Relaxed structures: Mg2VBr6

In Mg2VBr6, one Mg atom in 6 was replaced by Mn, Ni or Zn. All runs used one cell of 27 atoms, in which the atoms and the lattice relaxed.

Mg2VBr6 (P-31m), spin-polarized, relaxed in PBEsol (VASP):
{"group": "P-31m", "cell": {"a": 6.549, "c": 5.926}, "sites": [["Br", "6k", 0, 0.334, 0.2443], ["Mg", "2d", "1/3", "2/3", 0.5], ["V", "1a", 0, 0, 0]]}

Mn substituting for Mg in Mg2VBr6 (P-31m), 1 in 6, spin-polarized, relaxed in PBEsol (VASP):
{"group": "R32", "cell": {"a": 11.331, "c": 17.79}, "sites": [["Br", "18f", 0.1095, 0.2201, 0.0849], ["Br", "18f", 0.1102, 0.8881, 0.4186], ["Br", "18f", 0.1108, 0.8886, 0.7518], ["Mg", "6c", 0, 0, 0.3334], ["Mg", "9d", 0, 0.6678, 0], ["Mn", "3a", 0, 0, 0], ["V", "9e", 0, 0.3329, 0.5]]}

Ni substituting for Mg in Mg2VBr6 (P-31m), 1 in 6, spin-polarized, relaxed in PBEsol (VASP):
{"group": "R32", "cell": {"a": 11.259, "c": 17.69}, "sites": [["Br", "18f", 0.1037, 0.2147, 0.5836], ["Br", "18f", 0.1093, 0.556, 0.5858], ["Br", "18f", 0.1102, 0.8886, 0.2522], ["Mg", "6c", 0, 0, 0.1654], ["Mg", "9e", 0, 0.6738, 0.5], ["Ni", "3b", 0, 0, 0.5], ["V", "9d", 0, 0.334, 0]]}

Zn substituting for Mg in Mg2VBr6 (P-31m), 1 in 6, spin-polarized, relaxed in PBEsol (VASP):
{"group": "R32", "cell": {"a": 11.308, "c": 17.754}, "sites": [["Br", "18f", 0.1087, 0.2187, 0.0845], ["Br", "18f", 0.1098, 0.8883, 0.7518], ["Br", "18f", 0.1104, 0.5557, 0.0856], ["Mg", "6c", 0, 0, 0.3343], ["Mg", "9d", 0, 0.6684, 0], ["V", "9e", 0, 0.3348, 0.5], ["Zn", "3a", 0, 0, 0]]}

Zn substituting for Mg in Mg2VBr6 (P-31m), 1 in 6, spin-polarized, relaxed in r2SCAN (VASP):
{"group": "R32", "cell": {"a": 11.439, "c": 18.039}, "sites": [["Br", "18f", 0.1078, 0.8896, 0.0833], ["Br", "18f", 0.1086, 0.8876, 0.7502], ["Br", "18f", 0.109, 0.8872, 0.4174], ["Mg", "6c", 0, 0, 0.334], ["Mg", "9d", 0, 0.6681, 0], ["V", "9e", 0, 0.3344, 0.5], ["Zn", "3a", 0, 0, 0]]}
